Relaxed point defects in Cu2CdGeTeS3 (Cm)

Each is one defect in a periodic cell, named by the atoms that it adds and removes. Nearby atoms may have rearranged, and its site needn't be the most stable one. Unless it was free, the lattice is the bulk crystal's, which may come from another functional.

Fe in place of one Ge atom (Cd6Cu12FeGe5S18Te6, charge -2, atomic moments summing to 3.7 μB), loosely relaxed in r2SCAN:
48
Lattice="3.8807 -7.9938 -5.4292 4.1509 -7.9938 5.4243 -8.0316 -7.9938 0.0049" pbc="T T T"
S -2.14 -13.818 -4.295
S 1.879 -9.802 -4.268
Cd 2.046 -12.052 -2.994
Ge -2.194 -12.004 -2.9
Ge 1.782 -7.987 -2.897
Cd -1.877 -15.984 -2.849
S -3.96 -12.044 -1.457
S 0.105 -15.985 -1.389
S 4.082 -12.013 -1.421
S 0.04 -8.004 -1.435
Te -0.191 -19.98 -1.292
Te 3.705 -15.984 -1.346
Te -0.163 -12.018 -1.322
Te -4.185 -8.01 -1.298
Te 3.822 -8.003 -1.333
Te -0.177 -3.986 -1.325
Cu 0.027 -22.193 0.01
Cu 4.065 -18.137 -0.026
Cu 0.022 -17.751 0.021
Cu -0.014 -14.22 0.028
Cu -4.038 -13.806 0.02
Cu 4.019 -13.833 -0.005
Cu -3.999 -10.262 -0.015
Cu 4.008 -10.212 -0.001
Cu -0.03 -9.798 -0.008
Cu -0.021 -6.216 0.011
Cu -4.009 -5.758 -0.016
Cu 0.018 -1.801 0.044
S 2.031 -18.201 1.105
S -2.027 -17.78 1.127
S 6.034 -14.177 1.126
S 1.995 -13.759 1.124
S 1.997 -10.162 1.121
S -2.038 -9.871 1.079
S -2.038 -6.131 1.083
S 1.984 -5.806 1.142
S -2.035 -14.19 1.154
S -6.008 -10.185 1.15
Cd 2.165 -15.983 2.427
Cd -1.854 -11.942 2.435
Fe -2.145 -8.004 2.401
Cd -1.851 -19.973 2.455
Ge -2.069 -15.992 2.545
Ge 1.929 -11.959 2.533
Ge 1.938 -3.999 2.542
Cd 2.105 -7.991 2.6
S -3.793 -16.009 4.024
S 0.185 -11.969 3.986

Fe in place of one Ge atom (Cd6Cu12FeGe5S18Te6, atomic moments summing to 3.7 μB), loosely relaxed in r2SCAN:
48
Lattice="3.8807 -7.9938 -5.4292 4.1509 -7.9938 5.4243 -8.0316 -7.9938 0.0049" pbc="T T T"
S -2.138 -13.794 -4.286
S 1.877 -9.795 -4.291
Cd 2.028 -12.034 -3.005
Cd -1.901 -15.978 -2.894
Ge -2.209 -11.981 -2.897
Ge 1.787 -7.989 -2.901
S 0.118 -15.987 -1.402
Te 3.729 -15.973 -1.364
S -3.956 -12.023 -1.435
S 4.069 -12.018 -1.444
S 0.056 -8.02 -1.426
Te -0.202 -19.967 -1.284
Te -0.176 -12.033 -1.324
Te -4.219 -8.002 -1.279
Te 3.833 -8.007 -1.329
Te -0.182 -3.992 -1.316
Cu 0.026 -22.188 0.016
Cu 4.068 -18.127 -0.041
Cu 0.018 -17.744 0.022
Cu -0.006 -14.231 0.027
Cu -4.034 -13.808 0.003
Cu 4.028 -13.812 -0.007
Cu -3.968 -10.244 0.008
Cu 4.01 -10.228 -0.014
Cu -0.018 -9.832 -0.015
Cu -0.033 -6.217 0.003
Cu -4.005 -5.76 -0.014
Cu 0.035 -1.798 0.034
S 2.028 -18.183 1.114
S -2.03 -17.773 1.128
S -2.03 -14.189 1.143
S 6.02 -14.185 1.104
S 1.998 -13.78 1.135
S -5.998 -10.184 1.143
S 2.002 -10.18 1.113
S -1.997 -9.844 1.12
S -2.04 -6.179 1.106
S 1.983 -5.804 1.133
Fe -2.149 -8.008 2.444
Cd -1.849 -19.971 2.46
Ge -2.091 -15.987 2.548
Cd 2.154 -15.987 2.48
Cd -1.868 -11.973 2.465
Ge 1.931 -11.969 2.534
Cd 2.12 -7.997 2.536
Ge 1.939 -4.001 2.534
S -3.82 -16 4.022
S 0.188 -11.969 3.992

Fe in place of one Ge atom (Cd6Cu12FeGe5S18Te6, charge +2, atomic moments summing to 2 μB), loosely relaxed in r2SCAN:
48
Lattice="3.8807 -7.9938 -5.4292 4.1509 -7.9938 5.4243 -8.0316 -7.9938 0.0049" pbc="T T T"
S -2.134 -13.79 -4.289
S 1.859 -9.774 -4.307
Cd 2.024 -11.995 -2.991
Cd -1.919 -15.987 -2.915
Ge -2.226 -11.984 -2.899
Ge 1.785 -7.982 -2.882
S 0.154 -15.982 -1.448
Te 3.736 -15.988 -1.368
S -3.966 -12.016 -1.436
S 4.062 -12.031 -1.445
S 0.06 -8.033 -1.401
Te -0.193 -19.951 -1.288
Te -0.176 -12.064 -1.304
Te -4.221 -7.988 -1.264
Te 3.85 -8.008 -1.32
Te -0.186 -3.972 -1.296
Cu 0.025 -22.175 0.018
Cu 4.057 -18.15 -0.033
Cu -0.007 -17.7 0.001
Cu 0.018 -14.277 0.018
Cu -4.026 -13.798 -0.006
Cu 4.038 -13.828 -0.009
Cu -3.973 -10.236 -0.004
Cu 4 -10.232 -0.026
Cu -0.018 -9.856 0.01
Cu -0.039 -6.18 0.007
Cu -3.989 -5.736 -0.005
Cu 0.026 -1.77 0.048
S 2.018 -18.169 1.131
S -2.035 -17.777 1.121
S -2.017 -14.218 1.132
S 6.018 -14.191 1.11
S 2.008 -13.792 1.142
S -6.002 -10.183 1.14
S 2.007 -10.192 1.128
S -2.008 -9.859 1.11
S -2.027 -6.17 1.124
S 1.992 -5.803 1.12
Fe -2.118 -8.015 2.41
Cd -1.863 -19.972 2.46
Cd 2.158 -15.987 2.511
Cd -1.886 -12.008 2.451
Ge 1.935 -11.981 2.538
Cd 2.136 -7.985 2.515
Ge 1.933 -4.003 2.527
Ge -2.094 -15.998 2.552
S -3.823 -15.988 4.023
S 0.175 -11.965 3.99

Fe in place of one Ge atom (Cd6Cu12FeGe5S18Te6, charge -4, atomic moments summing to 3.7 μB), loosely relaxed in r2SCAN:
48
Lattice="3.8807 -7.9938 -5.4292 4.1509 -7.9938 5.4243 -8.0316 -7.9938 0.0049" pbc="T T T"
S 1.957 -9.965 -4.466
S -2.112 -13.845 -4.269
Ge 1.195 -7.989 -3.226
Cd 2.046 -11.945 -2.972
Ge -2.15 -12.007 -2.905
Cd -1.684 -8.003 -2.812
Cd -2.03 -15.974 -2.671
Te 3.492 -7.989 -1.556
S -3.942 -12.04 -1.481
S 4.112 -11.957 -1.445
Te -4.146 -8.002 -1.385
Te -0.082 -19.942 -1.32
S 0.068 -15.981 -1.348
Te 3.711 -15.996 -1.344
Te -0.167 -11.959 -1.261
Te -0.071 -4.108 -1.328
S 0.042 -7.975 -0.937
Cu 0.101 -22.199 -0.074
Cu 4.077 -18.21 -0.078
Cu -4.108 -13.892 -0.101
Cu 4.043 -13.796 -0.052
Cu -4.03 -10.245 -0.054
Cu 3.948 -10.074 -0.117
Cu 0.099 -1.867 -0.064
Cu 0.03 -14.186 0.032
Cu -4.025 -5.786 -0.024
Cu 0.043 -17.762 0.053
Cu -0.045 -9.85 0.251
Cu -0.058 -6.142 0.332
S 6.112 -14.02 0.947
S 2.064 -18.186 1.133
S -2.054 -17.759 1.083
S -2.061 -14.213 1.076
S 2.037 -13.82 1.148
S 2.028 -10.208 1.171
S -5.978 -10.137 1.164
S -2.148 -9.88 1.153
S -2.141 -6.082 1.209
S 2.02 -5.759 1.213
Cd -1.811 -19.981 2.362
Cd -1.787 -12.004 2.361
Ge -2.044 -15.987 2.497
Ge 2.031 -12.023 2.546
Fe -2.186 -8 2.452
Cd 2.107 -8 2.599
Ge 2.007 -3.937 2.568
S 0.224 -12.032 3.927
S -3.755 -16.032 3.989

Fe in place of one Ge atom (Cd6Cu12FeGe5S18Te6, charge -3, atomic moments summing to 3 μB), loosely relaxed in r2SCAN:
48
Lattice="3.8807 -7.9938 -5.4292 4.1509 -7.9938 5.4243 -8.0316 -7.9938 0.0049" pbc="T T T"
S -2.149 -13.84 -4.288
S 1.872 -9.892 -4.315
Cd 2.047 -12.066 -3.012
Ge 1.769 -7.988 -2.951
Ge -2.188 -12.005 -2.894
Cd -1.902 -15.989 -2.831
S 0.091 -15.984 -1.371
Te 3.715 -15.984 -1.358
S -3.963 -12.029 -1.441
S 4.064 -12.004 -1.425
S 0.034 -8.009 -1.392
Te -0.154 -19.968 -1.307
Te -0.15 -11.996 -1.318
Te -4.182 -8.013 -1.298
Te 3.813 -8.001 -1.322
Te -0.147 -4.011 -1.336
Cu 0.021 -22.186 -0.007
Cu 4.048 -18.15 -0.05
Cu 0.019 -17.755 0.028
Cu -0.02 -14.197 0.024
Cu -4.048 -13.806 0.008
Cu 4.004 -13.83 -0.021
Cu -4.001 -10.251 -0.002
Cu 4.004 -10.203 -0.014
Cu -0.017 -9.793 0.033
Cu -0.019 -6.215 0.03
Cu -4.026 -5.775 -0.01
Cu 0.017 -1.829 0.03
S 2.031 -18.181 1.115
S -2.031 -17.78 1.125
S -2.04 -14.159 1.148
S 6.032 -14.085 1.082
S 1.994 -13.782 1.134
S 2.007 -10.17 1.135
S -2.043 -9.85 1.088
S -2.045 -6.148 1.081
S -6.011 -10.178 1.159
S 1.984 -5.815 1.152
Cd -1.827 -19.957 2.434
Cd -1.836 -11.926 2.412
Fe -2.168 -7.996 2.425
Ge -2.067 -15.978 2.536
Cd 2.194 -15.987 2.466
Ge 1.939 -11.977 2.544
Cd 2.128 -7.995 2.597
Ge 1.944 -3.998 2.556
S -3.788 -16.017 4.038
S 0.177 -11.994 3.986

Fe in place of one Ge atom (Cd6Cu12FeGe5S18Te6, charge -1, atomic moments summing to 4.5 μB), loosely relaxed in r2SCAN:
48
Lattice="3.8807 -7.9938 -5.4292 4.1509 -7.9938 5.4243 -8.0316 -7.9938 0.0049" pbc="T T T"
S -2.142 -13.798 -4.295
S 1.872 -9.798 -4.281
Cd 2.035 -12.033 -2.986
Cd -1.906 -15.985 -2.893
Ge -2.203 -11.991 -2.902
Ge 1.805 -7.99 -2.898
S -3.955 -12.031 -1.453
S 0.106 -15.987 -1.401
S 4.079 -12.016 -1.431
S 0.068 -8.012 -1.434
Te -0.214 -19.982 -1.287
Te 3.767 -15.985 -1.332
Te -0.196 -12.011 -1.316
Te -4.225 -8.003 -1.297
Te 3.822 -8.004 -1.321
Te -0.204 -3.99 -1.317
Cu 0.027 -22.198 0.014
Cu 4.062 -18.159 -0.02
Cu 0.01 -17.758 0.019
Cu -0.009 -14.214 0.022
Cu -4.026 -13.801 0.011
Cu 4.022 -13.815 0.004
Cu -3.989 -10.247 -0.013
Cu 4.017 -10.216 -0.007
Cu -0.02 -9.808 -0.006
Cu -0.014 -6.21 0.002
Cu -4.005 -5.758 -0.019
Cu 0.017 -1.801 0.039
S 2.026 -18.186 1.112
S -2.027 -17.777 1.139
S -2.025 -14.183 1.146
S 6.027 -14.189 1.117
S 1.994 -13.779 1.134
S -6.008 -10.189 1.139
S 2.005 -10.174 1.113
S -2.027 -9.853 1.097
S -2.032 -6.156 1.094
S 1.992 -5.804 1.136
Fe -2.145 -8.002 2.439
Cd -1.855 -19.981 2.459
Ge -2.084 -15.981 2.546
Cd 2.164 -15.986 2.466
Cd -1.865 -11.957 2.457
Ge 1.934 -11.967 2.523
Cd 2.13 -7.994 2.547
Ge 1.936 -4 2.536
S -3.809 -16.009 4.019
S 0.196 -11.975 3.98

Fe in place of one Ge atom (Cd6Cu12FeGe5S18Te6, charge +1, atomic moments summing to 2.8 μB), loosely relaxed in r2SCAN:
48
Lattice="3.8807 -7.9938 -5.4292 4.1509 -7.9938 5.4243 -8.0316 -7.9938 0.0049" pbc="T T T"
S -2.12 -13.793 -4.282
S 1.862 -9.785 -4.314
Cd 2.03 -12.018 -3.002
Cd -1.91 -15.989 -2.903
Ge -2.217 -11.978 -2.895
Ge 1.786 -7.981 -2.904
S 0.133 -15.984 -1.415
Te 3.718 -15.979 -1.363
S -3.961 -12.023 -1.435
S 4.065 -12.022 -1.441
S 0.057 -8.024 -1.425
Te -0.196 -19.955 -1.28
Te -0.173 -12.049 -1.313
Te -4.223 -7.997 -1.265
Te 3.838 -8.015 -1.329
Te -0.184 -3.986 -1.317
Cu 0.048 -22.178 0.019
Cu 4.062 -18.138 -0.044
Cu 0.007 -17.72 0.023
Cu 0 -14.254 0.032
Cu -4.036 -13.812 -0.006
Cu 4.038 -13.822 -0.014
Cu -3.975 -10.245 0.001
Cu 4.004 -10.234 -0.01
Cu -0.027 -9.84 -0.019
Cu -0.033 -6.204 -0.013
Cu -3.977 -5.752 -0.004
Cu 0.028 -1.791 0.042
S 2.026 -18.172 1.121
S -2.035 -17.767 1.128
S -2.033 -14.195 1.143
S 6.027 -14.181 1.1
S 2.004 -13.782 1.133
S -6.001 -10.189 1.146
S 1.995 -10.183 1.121
S -2.006 -9.845 1.11
S -2.013 -6.192 1.125
S 1.985 -5.805 1.131
Fe -2.149 -8.016 2.437
Cd -1.853 -19.969 2.457
Cd 2.149 -15.978 2.494
Cd -1.878 -11.979 2.463
Ge 1.939 -11.973 2.531
Cd 2.122 -7.987 2.527
Ge 1.938 -4.007 2.537
Ge -2.098 -15.985 2.552
S -3.827 -15.993 4.028
S 0.191 -11.974 3.992
